Relaxed structures from a DFT study of these cases:
- a large monolayer island on the (111) surface of Rh (Fm-3m); unreconstructed, the B step (close-packed, with a triangular microfacet) and the open step along [11-2]
- the A step (close-packed, with a square microfacet) on the (111) surface of Rh (Fm-3m); unreconstructed, one layer high
- the B step (close-packed, with a triangular microfacet) on the (111) surface of Rh (Fm-3m); unreconstructed, one layer high
- the open step along [11-2] on the (111) surface of Rh (Fm-3m); unreconstructed, one layer high

They can include metastable forms, forms that only their symmetry keeps from distorting, and reference structures, such as a clean host or a free molecule. Many lattices were held, and may come from another functional.

A slab (22 Rh atoms), relaxed in PBEsol:
22
Lattice="2.6686 0 0 0 6.5368 0 0 0 28.2" pbc="T T F"
Rh 0.667 3.326 6.141
Rh 2.001 5.455 6.851
Rh 0.667 1.081 7.505
Rh 2.001 3.263 8.342
Rh 0.667 5.471 9.118
Rh 2.001 1.099 9.848
Rh 0.667 3.265 10.626
Rh 2.001 5.444 11.397
Rh 0.667 1.089 12.157
Rh 2.001 3.27 12.948
Rh 0.667 5.45 13.719
Rh 2.001 1.087 14.481
Rh 0.667 3.266 15.252
Rh 2.001 5.448 16.043
Rh 0.667 1.093 16.803
Rh 2.001 3.271 17.574
Rh 0.667 5.437 18.352
Rh 2.001 1.066 19.082
Rh 0.667 3.274 19.858
Rh 2.001 5.456 20.695
Rh 0.667 1.081 21.349
Rh 2.001 3.21 22.059

A slab (4 Rh atoms), relaxed in PBEsol:
4
Lattice="2.6686 0 0 1.3343 2.3111 0 0 0 18.5" pbc="T T F"
Rh 0 0 6.035
Rh 1.334 0.77 8.178
Rh 2.669 1.541 10.322
Rh 0 0 12.465

A slab (5 Rh atoms), relaxed in PBEsol:
5
Lattice="2.6686 0 0 1.3343 2.3111 0 0 0 20.7" pbc="T T F"
Rh 0 0 6.038
Rh 1.334 0.77 8.176
Rh 2.669 1.541 10.35
Rh 0 0 12.524
Rh 1.334 0.77 14.662

A slab (6 Rh atoms), relaxed in PBEsol:
6
Lattice="2.6686 0 0 1.3343 2.3111 0 0 0 22.9" pbc="T T F"
Rh 0 0 6.053
Rh 1.334 0.77 8.189
Rh 2.669 1.541 10.353
Rh 0 0 12.547
Rh 1.334 0.77 14.711
Rh 2.669 1.541 16.847

A slab (7 Rh atoms), relaxed in PBEsol:
7
Lattice="2.6686 0 0 1.3343 2.3111 0 0 0 25.1" pbc="T T F"
Rh 0 0 6.065
Rh 1.334 0.77 8.2
Rh 2.669 1.541 10.362
Rh 0 0 12.55
Rh 1.334 0.77 14.738
Rh 2.669 1.541 16.9
Rh 0 0 19.035

A slab (8 Rh atoms), relaxed in PBEsol:
8
Lattice="2.6686 0 0 1.3343 2.3111 0 0 0 27.3" pbc="T T F"
Rh 0 0 6.074
Rh 1.334 0.77 8.21
Rh 2.669 1.541 10.372
Rh 0 0 12.56
Rh 1.334 0.77 14.74
Rh 2.669 1.541 16.928
Rh 0 0 19.09
Rh 1.334 0.77 21.226

A slab (9 Rh atoms), relaxed in PBEsol:
9
Lattice="2.6686 0 0 1.3343 2.3111 0 0 0 29.4" pbc="T T F"
Rh 0 0 6.034
Rh 1.334 0.77 8.17
Rh 2.669 1.541 10.333
Rh 0 0 12.52
Rh 1.334 0.77 14.7
Rh 2.669 1.541 16.88
Rh 0 0 19.067
Rh 1.334 0.77 21.23
Rh 2.669 1.541 23.366

A slab (10 Rh atoms), relaxed in PBEsol:
10
Lattice="2.6686 0 0 1.3343 2.3111 0 0 0 31.6" pbc="T T F"
Rh 0 0 6.045
Rh 1.334 0.77 8.181
Rh 2.669 1.541 10.343
Rh 0 0 12.531
Rh 1.334 0.77 14.71
Rh 2.669 1.541 16.89
Rh 0 0 19.069
Rh 1.334 0.77 21.257
Rh 2.669 1.541 23.419
Rh 0 0 25.555

A slab (11 Rh atoms), relaxed in PBEsol:
11
Lattice="2.6686 0 0 1.3343 2.3111 0 0 0 33.8" pbc="T T F"
Rh 0 0 6.055
Rh 1.334 0.77 8.191
Rh 2.669 1.541 10.353
Rh 0 0 12.541
Rh 1.334 0.77 14.721
Rh 2.669 1.541 16.9
Rh 0 0 19.079
Rh 1.334 0.77 21.259
Rh 2.669 1.541 23.447
Rh 0 0 25.609
Rh 1.334 0.77 27.745

A slab (12 Rh atoms), relaxed in PBEsol:
12
Lattice="2.6686 0 0 1.3343 2.3111 0 0 0 36" pbc="T T F"
Rh 0 0 6.065
Rh 1.334 0.77 8.201
Rh 2.669 1.541 10.363
Rh 0 0 12.551
Rh 1.334 0.77 14.73
Rh 2.669 1.541 16.91
Rh 0 0 19.09
Rh 1.334 0.77 21.27
Rh 2.669 1.541 23.449
Rh 0 0 25.637
Rh 1.334 0.77 27.799
Rh 2.669 1.541 29.935

A slab (16 Rh atoms), relaxed in PBEsol:
16
Lattice="2.6686 0 0 0 6.5368 0 0 0 23.6" pbc="T T F"
Rh 2.001 3.329 6.158
Rh 0.667 5.456 6.869
Rh 2.001 1.079 7.513
Rh 0.667 3.263 8.358
Rh 2.001 5.469 9.143
Rh 0.667 1.094 9.859
Rh 2.001 3.26 10.634
Rh 0.667 5.443 11.426
Rh 2.001 1.094 12.174
Rh 0.667 3.277 12.966
Rh 2.001 5.443 13.741
Rh 0.667 1.068 14.457
Rh 2.001 3.274 15.242
Rh 0.667 5.457 16.087
Rh 2.001 1.08 16.731
Rh 0.667 3.207 17.442

A slab (30 Rh atoms), relaxed in PBEsol:
30
Lattice="2.6686 0 0 1.3343 8.7497 0 0 0 28.7" pbc="T T F"
Rh 0.667 2.599 6.131
Rh 2.001 4.774 6.651
Rh 3.336 6.995 7.21
Rh 0.667 0.489 7.687
Rh 2.001 2.721 8.335
Rh 3.336 4.988 8.918
Rh 2.001 7.23 9.461
Rh 2.001 0.707 10.015
Rh 0.667 2.945 10.599
Rh 2.001 5.174 11.193
Rh 3.336 7.414 11.746
Rh 0.667 0.899 12.318
Rh 2.001 3.142 12.914
Rh 3.336 5.388 13.491
Rh 2.001 7.629 14.07
Rh 2.001 1.121 14.63
Rh 0.667 3.361 15.209
Rh 2.001 5.607 15.786
Rh 3.336 7.851 16.382
Rh 0.667 1.335 16.954
Rh 2.001 3.575 17.507
Rh 3.336 5.805 18.101
Rh 2.001 8.043 18.685
Rh 2.001 1.519 19.239
Rh 0.667 3.762 19.782
Rh 2.001 6.028 20.365
Rh 3.336 8.261 21.013
Rh 0.667 1.754 21.49
Rh 2.001 3.975 22.049
Rh 3.336 6.151 22.569

A slab (22 Rh atoms), relaxed in PBEsol:
22
Lattice="2.6686 0 0 1.3343 8.7497 0 0 0 24.1" pbc="T T F"
Rh 2.001 2.829 6.127
Rh 3.336 5.004 6.654
Rh 2.001 7.221 7.219
Rh 2.001 0.711 7.686
Rh 0.667 2.936 8.33
Rh 2.001 5.207 8.919
Rh 3.336 7.447 9.478
Rh 0.667 0.919 10.017
Rh 2.001 3.16 10.594
Rh 3.336 5.389 11.19
Rh 2.001 7.63 11.772
Rh 2.001 1.12 12.328
Rh 0.667 3.36 12.91
Rh 2.001 5.59 13.506
Rh 3.336 7.831 14.083
Rh 0.667 1.302 14.622
Rh 2.001 3.543 15.181
Rh 3.336 5.813 15.77
Rh 2.001 8.038 16.414
Rh 2.001 1.529 16.881
Rh 0.667 3.746 17.446
Rh 2.001 5.921 17.973

A slab (39 Rh atoms), relaxed in PBEsol:
39
Lattice="2.6686 0 0 0 11.003 0 0 0 29.4" pbc="T T F"
Rh 1.334 1.053 6.127
Rh 0 3.256 6.538
Rh 1.334 5.496 6.981
Rh 0 7.773 7.426
Rh 1.334 10.023 7.797
Rh 0 1.28 8.32
Rh 1.334 3.574 8.787
Rh 0 5.841 9.223
Rh 1.334 8.102 9.667
Rh 0 10.36 10.109
Rh 1.334 1.625 10.576
Rh 0 3.884 11.04
Rh 1.334 6.143 11.497
Rh 0 8.406 11.941
Rh 1.334 10.672 12.395
Rh 0 1.937 12.88
Rh 1.334 4.203 13.33
Rh 0 6.469 13.785
Rh 1.334 8.735 14.237
Rh 0 0 14.7
Rh 1.334 2.268 15.163
Rh 0 4.534 15.615
Rh 1.334 6.8 16.07
Rh 0 9.066 16.52
Rh 1.334 0.331 17.005
Rh 0 2.597 17.459
Rh 1.334 4.86 17.903
Rh 0 7.119 18.36
Rh 1.334 9.378 18.824
Rh 0 0.643 19.291
Rh 1.334 2.901 19.733
Rh 0 5.162 20.177
Rh 1.334 7.429 20.613
Rh 0 9.723 21.08
Rh 1.334 0.98 21.603
Rh 0 3.23 21.974
Rh 1.334 5.507 22.419
Rh 0 7.747 22.862
Rh 1.334 9.95 23.273

A slab (28 Rh atoms), relaxed in PBEsol:
28
Lattice="2.6686 0 0 0 11.003 0 0 0 24.4" pbc="T T F"
Rh 2.001 2.497 6.139
Rh 0.667 4.698 6.548
Rh 2.001 6.941 6.997
Rh 0.667 9.215 7.448
Rh 2.001 0.458 7.813
Rh 0.667 2.718 8.334
Rh 2.001 5.016 8.795
Rh 0.667 7.289 9.238
Rh 2.001 9.556 9.698
Rh 0.667 0.808 10.128
Rh 2.001 3.076 10.588
Rh 0.667 5.337 11.051
Rh 2.001 7.598 11.51
Rh 0.667 9.869 11.978
Rh 2.001 1.134 12.422
Rh 0.667 3.405 12.89
Rh 2.001 5.666 13.349
Rh 0.667 7.927 13.812
Rh 2.001 10.195 14.272
Rh 0.667 1.447 14.702
Rh 2.001 3.714 15.162
Rh 0.667 5.987 15.605
Rh 2.001 8.285 16.066
Rh 0.667 10.545 16.587
Rh 2.001 1.788 16.952
Rh 0.667 4.062 17.403
Rh 2.001 6.305 17.852
Rh 0.667 8.506 18.261

A slab (47 Rh atoms), relaxed in PBEsol:
47
Lattice="2.6686 0 0 1.3343 13.2762 0 0 0 29.4" pbc="T T F"
Rh 1.334 0.745 6.098
Rh 2.669 2.964 6.433
Rh 1.334 5.217 6.794
Rh 2.669 7.503 7.164
Rh 1.334 9.778 7.541
Rh 2.669 12.044 7.831
Rh 2.669 1.051 8.282
Rh 1.334 3.357 8.67
Rh 2.669 5.63 9.026
Rh 1.334 7.91 9.394
Rh 2.669 10.198 9.766
Rh 1.334 12.468 10.131
Rh 1.334 1.473 10.525
Rh 2.669 3.751 10.914
Rh 1.334 6.028 11.282
Rh 2.669 8.3 11.658
Rh 1.334 10.58 12.027
Rh 2.669 12.861 12.407
Rh 2.669 1.869 12.812
Rh 1.334 4.149 13.193
Rh 2.669 6.43 13.563
Rh 1.334 8.71 13.934
Rh 2.669 10.993 14.311
Rh 0 0 14.7
Rh 1.334 2.283 15.089
Rh 2.669 4.566 15.466
Rh 1.334 6.846 15.837
Rh 2.669 9.128 16.207
Rh 1.334 11.407 16.588
Rh 1.334 0.415 16.993
Rh 2.669 2.696 17.373
Rh 1.334 4.977 17.742
Rh 2.669 7.248 18.118
Rh 1.334 9.526 18.486
Rh 2.669 11.804 18.875
Rh 2.669 0.808 19.269
Rh 1.334 3.078 19.634
Rh 2.669 5.367 20.006
Rh 1.334 7.646 20.374
Rh 2.669 9.919 20.73
Rh 1.334 12.225 21.118
Rh 1.334 1.232 21.569
Rh 2.669 3.498 21.859
Rh 1.334 5.774 22.236
Rh 2.669 8.059 22.606
Rh 1.334 10.312 22.967
Rh 2.669 12.531 23.302

A slab (34 Rh atoms), relaxed in PBEsol:
34
Lattice="2.6686 0 0 1.3343 13.2762 0 0 0 24.5" pbc="T T F"
Rh 2.001 2.293 6.112
Rh 0.667 4.508 6.447
Rh 2.001 6.765 6.806
Rh 3.336 9.058 7.182
Rh 2.001 11.332 7.566
Rh 2.001 0.315 7.847
Rh 0.667 2.596 8.295
Rh 2.001 4.904 8.683
Rh 3.336 7.177 9.035
Rh 2.001 9.46 9.409
Rh 3.336 11.748 9.797
Rh 0.667 0.739 10.151
Rh 2.001 3.019 10.536
Rh 0.667 5.298 10.926
Rh 2.001 7.578 11.29
Rh 3.336 9.847 11.671
Rh 2.001 12.133 12.065
Rh 2.001 1.143 12.435
Rh 0.667 3.429 12.829
Rh 2.001 5.698 13.21
Rh 3.336 7.978 13.574
Rh 2.001 10.257 13.964
Rh 3.336 12.537 14.349
Rh 0.667 1.528 14.703
Rh 2.001 3.817 15.091
Rh 0.667 6.099 15.465
Rh 2.001 8.372 15.817
Rh 3.336 10.68 16.205
Rh 2.001 12.961 16.653
Rh 2.001 1.944 16.934
Rh 0.667 4.219 17.318
Rh 2.001 6.511 17.694
Rh 3.336 8.768 18.053
Rh 2.001 10.984 18.388

A slab (19 Rh atoms), relaxed in PBEsol:
19
Lattice="2.6686 0 0 1.3343 5.8161 0 0 0 27.6" pbc="T T F"
Rh 1.334 4.014 6.14
Rh 1.334 0.292 6.927
Rh 2.669 2.409 7.701
Rh 1.334 4.587 8.627
Rh 1.334 0.942 9.485
Rh 2.669 3.069 10.334
Rh 1.334 5.199 11.194
Rh 1.334 1.52 12.071
Rh 2.669 3.67 12.928
Rh 0 0 13.8
Rh 1.334 2.146 14.672
Rh 2.669 4.296 15.529
Rh 2.669 0.617 16.406
Rh 1.334 2.747 17.266
Rh 2.669 4.874 18.115
Rh 2.669 1.229 18.973
Rh 1.334 3.407 19.899
Rh 2.669 5.524 20.673
Rh 2.669 1.802 21.46

A slab (14 Rh atoms), relaxed in PBEsol:
14
Lattice="2.6686 0 0 1.3343 5.8161 0 0 0 23.3" pbc="T T F"
Rh 3.336 3.558 6.152
Rh 2.001 5.651 6.943
Rh 2.001 1.958 7.724
Rh 3.336 4.132 8.645
Rh 0.667 0.485 9.493
Rh 2.001 2.616 10.358
Rh 3.336 4.754 11.217
Rh 0.667 1.063 12.083
Rh 2.001 3.2 12.942
Rh 3.336 5.331 13.807
Rh 0.667 1.684 14.655
Rh 2.001 3.859 15.576
Rh 2.001 0.165 16.357
Rh 0.667 2.258 17.148

A slab (28 Rh atoms), relaxed in PBEsol:
28
Lattice="2.6686 0 0 0 8.0059 0 0 0 29" pbc="T T F"
Rh 0.667 2.071 6.131
Rh 2.001 4.234 6.705
Rh 0.667 6.421 7.305
Rh 2.001 0.643 7.854
Rh 0.667 2.888 8.546
Rh 2.001 5.14 9.179
Rh 0.667 7.369 9.771
Rh 2.001 1.571 10.414
Rh 0.667 3.794 11.021
Rh 2.001 6.004 11.673
Rh 0.667 0.209 12.288
Rh 2.001 2.442 12.914
Rh 0.667 4.672 13.569
Rh 2.001 6.896 14.189
Rh 0.667 1.11 14.811
Rh 2.001 3.334 15.431
Rh 0.667 5.564 16.086
Rh 2.001 7.797 16.712
Rh 0.667 2.002 17.327
Rh 2.001 4.212 17.979
Rh 0.667 6.434 18.586
Rh 2.001 0.637 19.229
Rh 0.667 2.866 19.821
Rh 2.001 5.118 20.454
Rh 0.667 7.362 21.146
Rh 2.001 1.585 21.695
Rh 0.667 3.772 22.295
Rh 2.001 5.935 22.869

A slab (20 Rh atoms), relaxed in PBEsol:
20
Lattice="2.6686 0 0 0 8.0059 0 0 0 24" pbc="T T F"
Rh 0.667 2.97 6.144
Rh 2.001 5.127 6.725
Rh 0.667 7.314 7.322
Rh 2.001 1.538 7.861
Rh 0.667 3.789 8.573
Rh 2.001 6.033 9.199
Rh 0.667 0.252 9.785
Rh 2.001 2.458 10.42
Rh 0.667 4.687 11.052
Rh 2.001 6.903 11.697
Rh 0.667 1.103 12.303
Rh 2.001 3.319 12.948
Rh 0.667 5.548 13.58
Rh 2.001 7.753 14.215
Rh 0.667 1.973 14.801
Rh 2.001 4.217 15.427
Rh 0.667 6.468 16.139
Rh 2.001 0.691 16.678
Rh 0.667 2.879 17.275
Rh 2.001 5.036 17.856

A slab (36 Rh atoms), relaxed in PBEsol:
36
Lattice="2.6686 0 0 1.3343 10.249 0 0 0 29.2" pbc="T T F"
Rh 0.667 1.577 6.116
Rh 2.001 3.774 6.563
Rh 3.336 5.995 7.038
Rh 2.001 8.254 7.509
Rh 2.001 0.245 7.924
Rh 0.667 2.531 8.479
Rh 2.001 4.806 8.978
Rh 3.336 7.066 9.445
Rh 2.001 9.325 9.92
Rh 2.001 1.323 10.421
Rh 0.667 3.577 10.902
Rh 2.001 5.835 11.397
Rh 3.336 8.082 11.899
Rh 0.667 0.08 12.379
Rh 2.001 2.343 12.87
Rh 0.667 4.607 13.378
Rh 2.001 6.866 13.871
Rh 3.336 9.122 14.357
Rh 0.667 1.127 14.843
Rh 2.001 3.383 15.329
Rh 3.336 5.642 15.822
Rh 2.001 7.906 16.33
Rh 3.336 10.169 16.821
Rh 0.667 2.167 17.301
Rh 2.001 4.414 17.803
Rh 3.336 6.672 18.298
Rh 2.001 8.926 18.779
Rh 2.001 0.924 19.28
Rh 0.667 3.183 19.755
Rh 2.001 5.443 20.222
Rh 3.336 7.718 20.721
Rh 2.001 10.004 21.276
Rh 2.001 1.995 21.691
Rh 0.667 4.254 22.162
Rh 2.001 6.475 22.637
Rh 3.336 8.672 23.084

A slab (26 Rh atoms), relaxed in PBEsol:
26
Lattice="2.6686 0 0 1.3343 10.249 0 0 0 24.3" pbc="T T F"
Rh 0.667 2.595 6.126
Rh 2.001 4.787 6.572
Rh 3.336 7.005 7.047
Rh 2.001 9.266 7.519
Rh 2.001 1.258 7.925
Rh 0.667 3.551 8.488
Rh 2.001 5.832 8.996
Rh 3.336 8.088 9.456
Rh 0.667 0.102 9.925
Rh 2.001 2.351 10.428
Rh 0.667 4.606 10.906
Rh 2.001 6.875 11.418
Rh 3.336 9.131 11.914
Rh 0.667 1.118 12.386
Rh 2.001 3.374 12.882
Rh 3.336 5.643 13.394
Rh 2.001 7.898 13.872
Rh 3.336 10.147 14.375
Rh 0.667 2.161 14.844
Rh 2.001 4.417 15.304
Rh 3.336 6.698 15.812
Rh 2.001 8.991 16.375
Rh 2.001 0.983 16.781
Rh 0.667 3.244 17.253
Rh 2.001 5.462 17.728
Rh 3.336 7.654 18.174

A slab (52 Rh atoms), relaxed in PBEsol:
52
Lattice="2.6686 0 0 1.3343 14.7982 0 0 0 29.4" pbc="T T F"
Rh 0.667 0.995 6.125
Rh 2.001 3.221 6.426
Rh 0.667 5.468 6.757
Rh 2.001 7.758 7.093
Rh 3.336 10.028 7.425
Rh 2.001 12.302 7.752
Rh 3.336 14.575 8.01
Rh 0.667 2.097 8.417
Rh 2.001 4.402 8.771
Rh 0.667 6.679 9.094
Rh 2.001 8.957 9.431
Rh 3.336 11.25 9.766
Rh 2.001 13.543 10.081
Rh 2.001 1.022 10.436
Rh 0.667 3.306 10.769
Rh 2.001 5.594 11.126
Rh 3.336 7.882 11.462
Rh 2.001 10.168 11.79
Rh 3.336 12.444 12.14
Rh 2.001 14.721 12.473
Rh 2.001 2.216 12.817
Rh 0.667 4.509 13.179
Rh 2.001 6.794 13.509
Rh 3.336 9.083 13.844
Rh 2.001 11.375 14.192
Rh 3.336 13.659 14.532
Rh 0.667 1.139 14.868
Rh 2.001 3.423 15.208
Rh 0.667 5.715 15.556
Rh 2.001 8.004 15.891
Rh 3.336 10.289 16.221
Rh 2.001 12.582 16.583
Rh 2.001 0.077 16.927
Rh 0.667 2.354 17.26
Rh 2.001 4.63 17.61
Rh 0.667 6.916 17.938
Rh 2.001 9.204 18.274
Rh 3.336 11.492 18.631
Rh 2.001 13.777 18.964
Rh 2.001 1.255 19.319
Rh 0.667 3.549 19.634
Rh 2.001 5.841 19.969
Rh 3.336 8.12 20.306
Rh 2.001 10.396 20.629
Rh 3.336 12.702 20.983
Rh 0.667 0.223 21.39
Rh 2.001 2.496 21.648
Rh 0.667 4.77 21.975
Rh 2.001 7.04 22.307
Rh 3.336 9.33 22.643
Rh 2.001 11.578 22.974
Rh 3.336 13.803 23.275

A slab (38 Rh atoms), relaxed in PBEsol:
38
Lattice="2.6686 0 0 1.3343 14.7982 0 0 0 24.6" pbc="T T F"
Rh 0.667 2.198 6.115
Rh 2.001 4.419 6.418
Rh 0.667 6.671 6.744
Rh 2.001 8.963 7.072
Rh 3.336 11.232 7.407
Rh 2.001 13.504 7.736
Rh 2.001 0.979 7.999
Rh 0.667 3.3 8.414
Rh 2.001 5.608 8.757
Rh 3.336 7.891 9.07
Rh 2.001 10.176 9.423
Rh 3.336 12.462 9.753
Rh 2.001 14.751 10.069
Rh 2.001 2.227 10.425
Rh 0.667 4.514 10.757
Rh 2.001 6.803 11.107
Rh 3.336 9.086 11.438
Rh 2.001 11.381 11.787
Rh 3.336 13.664 12.137
Rh 0.667 1.134 12.463
Rh 2.001 3.417 12.813
Rh 0.667 5.713 13.162
Rh 2.001 7.995 13.493
Rh 3.336 10.284 13.843
Rh 2.001 12.572 14.175
Rh 2.001 0.047 14.531
Rh 0.667 2.337 14.847
Rh 2.001 4.623 15.177
Rh 0.667 6.908 15.53
Rh 2.001 9.19 15.843
Rh 3.336 11.499 16.186
Rh 2.001 13.819 16.601
Rh 2.001 1.294 16.864
Rh 0.667 3.566 17.193
Rh 2.001 5.835 17.528
Rh 3.336 8.127 17.856
Rh 2.001 10.379 18.182
Rh 3.336 12.6 18.485

A slab (33 Rh atoms), relaxed in PBEsol:
33
Lattice="4.6222 0 0 -1.5407 5.7649 0 0 0 28.1" pbc="T T F"
Rh 3.081 3.341 6.139
Rh 0.77 4.525 6.582
Rh -1.53 5.75 7.037
Rh 2.322 1.233 7.488
Rh 0.02 2.432 7.967
Rh 2.31 3.694 8.524
Rh -0.007 4.953 9.032
Rh 3.846 0.422 9.525
Rh 1.53 1.66 10.019
Rh 3.842 2.879 10.524
Rh 1.533 4.113 11.016
Rh -0.77 5.351 11.516
Rh 3.086 0.816 12.034
Rh 0.771 2.059 12.539
Rh 3.079 3.299 13.042
Rh 0.766 4.534 13.554
Rh 0 0 14.05
Rh 2.315 1.231 14.546
Rh 0.002 2.466 15.058
Rh 2.31 3.706 15.561
Rh -0.005 4.949 16.066
Rh 3.852 0.414 16.584
Rh 1.549 1.652 17.084
Rh -0.761 2.886 17.576
Rh 1.551 4.105 18.081
Rh -0.765 5.342 18.575
Rh 3.088 0.812 19.068
Rh 0.771 2.071 19.576
Rh 3.061 3.332 20.133
Rh 0.759 4.532 20.612
Rh 4.611 0.014 21.063
Rh 2.312 1.24 21.518
Rh 0.001 2.423 21.961

A slab (24 Rh atoms), relaxed in PBEsol:
24
Lattice="4.6222 0 0 -1.5407 5.7649 0 0 0 23.6" pbc="T T F"
Rh 1.155 3.14 6.152
Rh -1.153 4.324 6.599
Rh 1.164 5.545 7.055
Rh 0.391 1.029 7.511
Rh 2.705 2.233 7.988
Rh 0.376 3.49 8.545
Rh 2.683 4.745 9.049
Rh 1.911 0.22 9.541
Rh 4.222 1.452 10.032
Rh 1.908 2.675 10.547
Rh -0.403 3.914 11.037
Rh 1.92 5.154 11.534
Rh 1.161 0.611 12.066
Rh 3.485 1.851 12.563
Rh 1.173 3.09 13.053
Rh -1.141 4.313 13.568
Rh 1.17 5.545 14.059
Rh 0.398 1.02 14.551
Rh 2.706 2.275 15.055
Rh 0.376 3.532 15.612
Rh 2.69 4.736 16.089
Rh 1.917 0.22 16.545
Rh 4.235 1.441 17.001
Rh 1.926 2.625 17.448

A slab (50 Rh atoms), relaxed in PBEsol:
50
Lattice="4.6222 0 0 -1.5407 8.2971 0 0 0 29.2" pbc="T T F"
Rh 1.918 1.718 6.161
Rh -0.394 2.953 6.468
Rh 1.921 4.222 6.787
Rh -0.378 5.506 7.124
Rh 1.936 6.766 7.451
Rh -0.379 8.06 7.738
Rh 3.489 1.033 8.081
Rh 1.154 2.348 8.489
Rh 3.457 3.651 8.854
Rh 1.15 4.947 9.195
Rh -1.158 6.237 9.524
Rh 1.152 7.52 9.866
Rh 0.378 0.506 10.206
Rh 2.689 1.784 10.563
Rh 0.377 3.076 10.91
Rh 2.688 4.355 11.27
Rh 0.374 5.642 11.619
Rh 2.688 6.931 11.96
Rh 0.387 8.212 12.317
Rh 4.243 1.202 12.664
Rh 1.928 2.494 13.012
Rh -0.391 3.787 13.381
Rh 1.918 5.077 13.731
Rh -0.393 6.367 14.077
Rh 1.924 7.651 14.43
Rh 1.158 0.646 14.77
Rh 3.474 1.93 15.123
Rh 1.164 3.22 15.469
Rh 3.472 4.51 15.819
Rh 1.154 5.804 16.188
Rh -1.162 7.095 16.536
Rh 2.694 0.085 16.883
Rh 0.394 1.366 17.24
Rh 2.707 2.655 17.581
Rh 0.394 3.942 17.93
Rh 2.705 5.222 18.29
Rh 0.392 6.513 18.637
Rh 2.703 7.791 18.994
Rh 1.929 0.777 19.334
Rh 4.239 2.06 19.676
Rh 1.932 3.35 20.005
Rh -0.376 4.646 20.346
Rh 1.927 5.949 20.711
Rh -0.408 7.264 21.119
Rh 3.461 0.237 21.462
Rh 1.146 1.531 21.749
Rh 3.46 2.791 22.076
Rh 1.16 4.075 22.413
Rh 3.475 5.344 22.732
Rh 1.163 6.579 23.039

A slab (36 Rh atoms), relaxed in PBEsol:
36
Lattice="4.6222 0 0 -1.5407 8.2971 0 0 0 24.3" pbc="T T F"
Rh 1.141 2.439 6.166
Rh 3.462 3.672 6.468
Rh 1.156 4.939 6.789
Rh -1.146 6.219 7.13
Rh 1.168 7.483 7.456
Rh 0.394 0.477 7.738
Rh 2.717 1.748 8.075
Rh 0.377 3.068 8.492
Rh 2.679 4.373 8.86
Rh 0.375 5.669 9.203
Rh 2.687 6.956 9.534
Rh 0.376 8.242 9.867
Rh 4.23 1.227 10.21
Rh 1.921 2.503 10.561
Rh -0.393 3.793 10.906
Rh 1.915 5.08 11.284
Rh -0.4 6.37 11.631
Rh 1.917 7.661 11.967
Rh 1.164 0.636 12.333
Rh 3.482 1.927 12.669
Rh 1.166 3.217 13.016
Rh 3.475 4.504 13.394
Rh 1.161 5.794 13.739
Rh -1.148 7.071 14.09
Rh 2.706 0.055 14.433
Rh 0.394 1.341 14.766
Rh 2.706 2.628 15.097
Rh 0.402 3.924 15.44
Rh 2.705 5.229 15.808
Rh 0.364 6.549 16.225
Rh 2.687 7.82 16.562
Rh 1.914 0.815 16.844
Rh 4.227 2.078 17.17
Rh 1.925 3.358 17.511
Rh -0.381 4.625 17.832
Rh 1.94 5.858 18.134

A slab (66 Rh atoms), relaxed in PBEsol:
66
Lattice="4.6222 0 0 -1.5407 10.8946 0 0 0 29.3" pbc="T T F"
Rh 1.914 1.179 6.116
Rh 4.227 2.424 6.345
Rh 1.921 3.716 6.586
Rh -0.387 5.022 6.847
Rh 1.922 6.302 7.104
Rh -0.381 7.605 7.358
Rh 1.938 8.915 7.611
Rh -0.378 10.223 7.816
Rh 3.486 0.611 8.078
Rh 1.154 1.95 8.4
Rh 3.462 3.272 8.683
Rh 1.154 4.586 8.941
Rh 3.465 5.897 9.201
Rh 1.157 7.203 9.46
Rh -1.151 8.513 9.707
Rh 1.157 9.817 9.971
Rh 0.384 0.225 10.234
Rh 2.699 1.529 10.51
Rh 0.389 2.836 10.773
Rh 2.7 4.147 11.042
Rh 0.382 5.452 11.315
Rh 2.689 6.753 11.583
Rh 0.378 8.058 11.844
Rh 2.693 9.36 12.1
Rh 0.389 10.666 12.375
Rh 4.245 1.078 12.642
Rh 1.931 2.387 12.905
Rh -0.386 3.701 13.188
Rh 1.924 5.007 13.449
Rh -0.389 6.317 13.718
Rh 1.916 7.627 13.993
Rh -0.394 8.934 14.252
Rh 1.923 10.24 14.517
Rh 1.159 0.655 14.783
Rh 3.476 1.96 15.048
Rh 1.165 3.267 15.307
Rh 3.471 4.578 15.582
Rh 1.158 5.887 15.851
Rh 3.467 7.194 16.112
Rh 1.151 8.507 16.395
Rh -1.163 9.816 16.658
Rh 2.692 0.229 16.925
Rh 0.388 1.534 17.2
Rh 2.703 2.836 17.456
Rh 0.392 4.142 17.717
Rh 2.699 5.443 17.985
Rh 0.382 6.748 18.258
Rh 2.692 8.058 18.527
Rh 0.382 9.366 18.79
Rh 2.698 10.669 19.066
Rh 1.924 1.077 19.329
Rh 4.232 2.382 19.593
Rh 1.924 3.692 19.84
Rh -0.383 4.997 20.099
Rh 1.927 6.309 20.359
Rh -0.381 7.622 20.617
Rh 1.928 8.945 20.9
Rh -0.404 10.284 21.222
Rh 3.459 0.672 21.484
Rh 1.143 1.979 21.689
Rh 3.463 3.29 21.942
Rh 1.16 4.593 22.196
Rh 3.468 5.873 22.453
Rh 1.161 7.179 22.714
Rh -1.145 8.47 22.955
Rh 1.167 9.715 23.184
